Relaxed structures: GaSb/Cd0.625Mg0.375Se on GaSb(110)

Each layer is strained to the substrate's lattice, and an alloy is one quasirandom cell.

Bulk Cd0.625Mg0.375Se, strained in its (110) plane (Cd0.625Mg0.375Se), relaxed in r2SCAN+rVV10:
{"group": "Pm", "cell": {"a": 8.467, "b": 8.639, "c": 12.218, "beta": 90.0}, "sites": [["Cd", "1a", 0.1252, 0, 0.9977], ["Cd", "1b", 0.1208, 0.5, 0.5011], ["Cd", "1b", 0.1249, 0.5, 0.9962], ["Cd", "1b", 0.626, 0.5, 0.9948], ["Cd", "2c", 0.3773, 0.2485, 0.2514], ["Cd", "2c", 0.3773, 0.2479, 0.7469], ["Cd", "2c", 0.8728, 0.2485, 0.2509], ["Mg", "1a", 0.1204, 0, 0.502], ["Mg", "1a", 0.6264, 0, 0.9974], ["Mg", "1a", 0.6269, 0, 0.5017], ["Mg", "1b", 0.6278, 0.5, 0.5013], ["Mg", "2c", 0.8734, 0.2475, 0.7469], ["Se", "1a", 0.374, 0, 0.6181], ["Se", "1a", 0.3818, 0, 0.1224], ["Se", "1a", 0.8692, 0, 0.1231], ["Se", "1a", 0.8739, 0, 0.6263], ["Se", "1b", 0.3759, 0.5, 0.1258], ["Se", "1b", 0.3807, 0.5, 0.6229], ["Se", "1b", 0.8681, 0.5, 0.6313], ["Se", "1b", 0.8749, 0.5, 0.1268], ["Se", "2c", 0.1197, 0.2495, 0.8702], ["Se", "2c", 0.1243, 0.2438, 0.3799], ["Se", "2c", 0.6256, 0.2499, 0.3848], ["Se", "2c", 0.6312, 0.2431, 0.8745]]}

A superlattice of the two layers (20 Cd, 32 Ga, 12 Mg, 32 Sb and 32 Se atoms), relaxed in r2SCAN:
128
Lattice="8.6394 0 0 0 12.218 0 0 0 34.2119" pbc="T T T"
Sb 2.156 10.79 1.018
Sb 6.483 10.79 1.018
Ga 0 0.084 1.118
Ga 4.32 0.076 1.096
Sb 2.162 4.75 1.097
Sb 6.477 4.75 1.098
Ga 0 6.255 1.112
Ga 4.32 6.257 1.12
Sb 0 1.734 3.195
Sb 4.32 1.727 3.18
Sb 0 7.864 3.215
Sb 4.32 7.87 3.219
Ga 2.159 9.401 3.242
Ga 6.481 9.401 3.242
Ga 2.162 3.263 3.264
Ga 6.477 3.263 3.264
Ga 0 0.216 5.365
Ga 4.32 0.214 5.357
Sb 2.161 4.785 5.418
Sb 6.478 4.785 5.419
Ga 0 6.311 5.36
Ga 4.32 6.314 5.364
Sb 2.159 10.905 5.41
Sb 6.48 10.905 5.41
Sb 0 1.739 7.534
Sb 4.32 1.736 7.528
Sb 0 7.844 7.525
Sb 4.32 7.844 7.531
Ga 2.161 3.264 7.58
Ga 6.478 3.264 7.58
Ga 2.16 9.372 7.566
Ga 6.48 9.372 7.566
Ga 0 0.207 9.687
Ga 4.32 0.205 9.684
Sb 2.16 4.794 9.735
Sb 6.48 4.794 9.735
Ga 0 6.322 9.687
Ga 4.32 6.323 9.696
Sb 2.159 10.897 9.729
Sb 6.48 10.897 9.729
Sb 0 1.73 11.848
Sb 4.32 1.736 11.839
Sb 0 7.846 11.846
Ga 2.159 3.26 11.897
Ga 6.481 3.26 11.897
Sb 4.32 7.848 11.858
Ga 2.159 9.373 11.899
Ga 6.481 9.373 11.899
Ga 0 0.217 14.01
Ga 4.32 0.215 13.992
Sb 2.165 4.804 14.05
Sb 6.475 4.804 14.05
Ga 0 6.326 14.002
Ga 4.32 6.345 14.027
Sb 2.162 10.903 14.065
Sb 6.478 10.903 14.065
Sb 0 1.702 16.177
Sb 4.32 1.68 16.172
Ga 2.169 3.193 16.151
Ga 6.47 3.193 16.151
Sb 0 7.805 16.17
Ga 2.19 9.27 16.156
Ga 6.449 9.27 16.155
Sb 4.32 7.733 16.256
Se 2.189 4.448 18.303
Se 6.45 4.448 18.302
Cd 0 6.027 18.28
Se 2.163 10.527 18.309
Se 6.476 10.527 18.309
Cd 0 12.119 18.269
Cd 4.32 12.134 18.299
Mg 4.32 5.915 18.399
Cd 2.171 8.919 20.446
Cd 6.469 8.919 20.446
Se 0 1.334 20.521
Cd 2.168 2.853 20.467
Cd 6.472 2.853 20.467
Se 4.32 7.35 20.511
Se 4.32 1.304 20.582
Se 0 7.404 20.559
Se 2.163 4.504 22.561
Se 6.477 4.504 22.561
Mg 0 5.908 22.634
Mg 4.32 5.919 22.642
Se 2.222 10.468 22.615
Se 6.418 10.468 22.615
Cd 0 11.94 22.624
Mg 4.32 11.968 22.616
Se 4.32 1.297 24.661
Se 0 1.352 24.717
Cd 2.177 2.867 24.655
Cd 6.462 2.867 24.655
Se 4.32 7.447 24.715
Se 0 7.497 24.656
Mg 2.174 8.907 24.661
Mg 6.466 8.907 24.661
Se 2.162 10.426 26.734
Se 6.477 10.426 26.734
Se 2.216 4.444 26.787
Se 6.423 4.444 26.787
Cd 0 5.924 26.811
Mg 4.32 5.931 26.802
Cd 0 11.973 26.833
Cd 4.32 11.985 26.831
Cd 2.175 2.864 28.915
Cd 6.464 2.864 28.915
Se 4.32 7.342 28.948
Cd 2.179 8.918 28.902
Cd 6.46 8.918 28.902
Se 0 1.331 28.964
Se 4.32 1.284 29.011
Se 0 7.402 29.02
Se 2.162 4.488 31.016
Se 6.477 4.489 31.016
Se 2.219 10.489 31.045
Se 6.421 10.489 31.045
Mg 0 5.878 31.085
Mg 4.32 5.886 31.069
Cd 0 11.959 31.096
Mg 4.32 11.981 31.083
Se 4.32 1.336 33.145
Se 0 7.503 33.14
Se 4.32 7.497 33.139
Mg 2.162 8.961 33.098
Mg 6.477 8.961 33.098
Se 0 1.382 33.202
Cd 2.177 2.954 33.207
Cd 6.463 2.954 33.207
